Relaxed structures: WTeSe on ZrNBr

In the stack, the two sheets are strained by up to about 3% to share a cell.

The stack (Br24N24Se13Te13W13Zr24), relaxed in r2SCAN+rVV10:
111
Lattice="12.4777 0 0 -6.2389 10.806 0 0 0 27.5926" pbc="T T F"
Br 4.16 0 6.97
Br 10.399 0 6.97
Br 1.039 1.8 6.97
Br 7.278 1.8 6.969
Br -2.08 3.603 6.969
Br 4.159 3.603 6.969
Br 1.041 5.403 6.97
Br 7.28 5.403 6.969
Br -2.08 7.203 6.97
Br 4.159 7.203 6.97
Br -5.2 9.006 6.97
Br 1.039 9.006 6.97
Zr 0 0 8.959
Zr 6.239 0 8.958
Zr 3.12 1.801 8.965
Zr 9.358 1.801 8.965
Zr 0 3.601 8.964
Zr 6.239 3.602 8.964
Zr -3.12 5.403 8.958
Zr 3.12 5.403 8.958
Zr 0 7.204 8.964
Zr 6.239 7.204 8.965
Zr -3.12 9.005 8.965
Zr 3.12 9.006 8.965
N 2.079 0 9.412
N 8.317 0 9.412
N -1.04 1.8 9.412
N 5.199 1.801 9.412
N 2.08 3.603 9.412
N 8.319 3.602 9.412
N -1.041 5.403 9.411
N 5.199 5.403 9.412
N -4.159 7.203 9.412
N 2.08 7.204 9.411
N -1.04 9.006 9.412
N 5.2 9.006 9.412
N 0 0 11.149
N 6.238 0.001 11.147
N 3.121 1.801 11.147
N 9.358 1.801 11.147
N 0 3.601 11.146
N 6.24 3.602 11.147
N 3.121 5.403 11.145
N 9.357 5.402 11.146
N -0.001 7.204 11.145
N 6.239 7.204 11.147
N -3.12 9.005 11.147
N 3.119 9.007 11.146
Zr 2.079 0 11.6
Zr 8.317 0.001 11.598
Zr -1.04 1.799 11.599
Zr 5.2 1.8 11.599
Zr 2.081 3.603 11.596
Zr 8.319 3.603 11.599
Zr -1.042 5.402 11.595
Zr 5.198 5.403 11.598
Zr -4.159 7.202 11.599
Zr 2.081 7.203 11.594
Zr -1.04 9.007 11.597
Zr 5.2 9.006 11.599
Br 4.155 -0.001 13.592
Br 10.396 0.002 13.593
Br 1.047 1.8 13.59
Br 7.276 1.802 13.595
Br -2.075 3.594 13.588
Br 4.165 3.608 13.588
Br 1.044 5.403 13.573
Br 7.28 5.402 13.594
Br -2.083 7.196 13.583
Br 4.159 7.213 13.584
Br -5.2 9.005 13.595
Br 1.031 9.007 13.581
Se 5.592 0.447 17.13
Se 8.95 1.28 17.129
Se -0.175 2.11 17.133
Se 3.186 2.937 17.135
Se 6.548 3.77 17.129
Se -2.573 4.609 17.136
Se 0.786 5.436 17.146
Se 4.148 6.258 17.138
Se 7.51 7.098 17.129
Se -1.606 7.934 17.14
Se 1.757 8.757 17.141
Se 5.11 9.588 17.13
Se -4.009 10.423 17.128
W 0.31 0.169 18.732
W 3.67 0.999 18.733
W 7.029 1.833 18.732
W 10.386 2.666 18.734
W 1.268 3.493 18.737
W 4.629 4.322 18.735
W 7.986 5.158 18.733
W -1.133 5.991 18.74
W 2.232 6.818 18.741
W 5.589 7.65 18.733
W -3.529 8.484 18.733
W -0.167 9.316 18.737
W 3.192 10.147 18.735
Te 5.589 0.448 20.575
Te 8.948 1.279 20.575
Te -0.171 2.108 20.575
Te 3.19 2.939 20.576
Te 6.549 3.771 20.574
Te -2.572 4.603 20.577
Te 0.789 5.434 20.579
Te 4.152 6.264 20.577
Te 7.508 7.098 20.574
Te -1.611 7.931 20.577
Te 1.752 8.761 20.578
Te 5.11 9.59 20.574
Te -4.01 10.422 20.574
